Relaxed point defects in AcBa5Zn2Ta4O18 (P2/m)

Each is one defect in a periodic cell, named by the atoms that it adds and removes. Nearby atoms may have rearranged, and its site needn't be the most stable one. Unless it was free, the lattice is the bulk crystal's, which may come from another functional.

One O vacancy (Ac2Ba10O35Ta8Zn4, net moment 1.9 μB), relaxed in r2SCAN:
59
Lattice="-0.0031 5.7817 -7.109 -0.0062 0 -14.218 -10.0019 0 0.0009" pbc="T T T"
O -0.77 4.308 -19.169
O -5.904 4.335 -18.967
Zn -5.028 2.92 -17.756
Ba -1.672 2.951 -16.661
O -6.717 2.842 -16.469
O -9.124 4.321 -16.493
O -4.144 4.38 -16.491
Ta -8.336 2.884 -15.439
O -0.072 3.016 -14.283
O -4.959 0 -14.202
O -7.681 1.448 -14.168
O -2.436 1.438 -14.243
Ba -5.033 2.831 -14.154
O -7.576 4.355 -14.19
O -2.536 4.356 -14.165
Ta -1.67 2.897 -12.988
Ta -6.823 0 -12.879
O -0.767 1.474 -12.06
O -0.85 4.309 -11.951
O -5.901 1.447 -11.858
O -3.255 2.848 -11.897
O -5.883 4.391 -11.894
Ba -3.378 0 -11.807
Ba -8.321 2.961 -11.785
Zn -9.298 0 -11.188
Zn -5.025 2.862 -10.647
Ba -1.668 2.831 -9.552
Ba -6.609 0 -9.496
O -4.141 1.402 -9.382
O -9.121 1.461 -9.384
O -6.714 2.939 -9.36
O -4.132 4.379 -9.424
O -9.198 4.314 -9.345
O -1.713 0 -9.235
Ta -3.374 0 -8.317
Ta -8.333 2.898 -8.33
Ac -0.002 0 -7.301
O -0.069 2.765 -7.174
O -5.05 0 -7.073
O -7.573 1.427 -7.081
O -2.533 1.425 -7.056
O -7.678 4.334 -7.059
O -2.433 4.344 -7.134
Ba -5.03 2.95 -7.045
Ta -1.667 2.885 -5.879
Ta -6.668 0 -5.835
O -8.32 0 -4.814
O -5.88 1.391 -4.785
O -0.847 1.472 -4.842
O -3.252 2.933 -4.788
Ba -3.332 0 -4.671
Ba -8.318 2.82 -4.676
Zn -0.04 0 -3.587
Ba -6.662 0 -2.354
O -1.679 0 -2.255
O -4.129 1.403 -2.315
O -9.195 1.468 -2.236
Ta -3.388 0 -1.234
Ac -0.06 0 -0.116
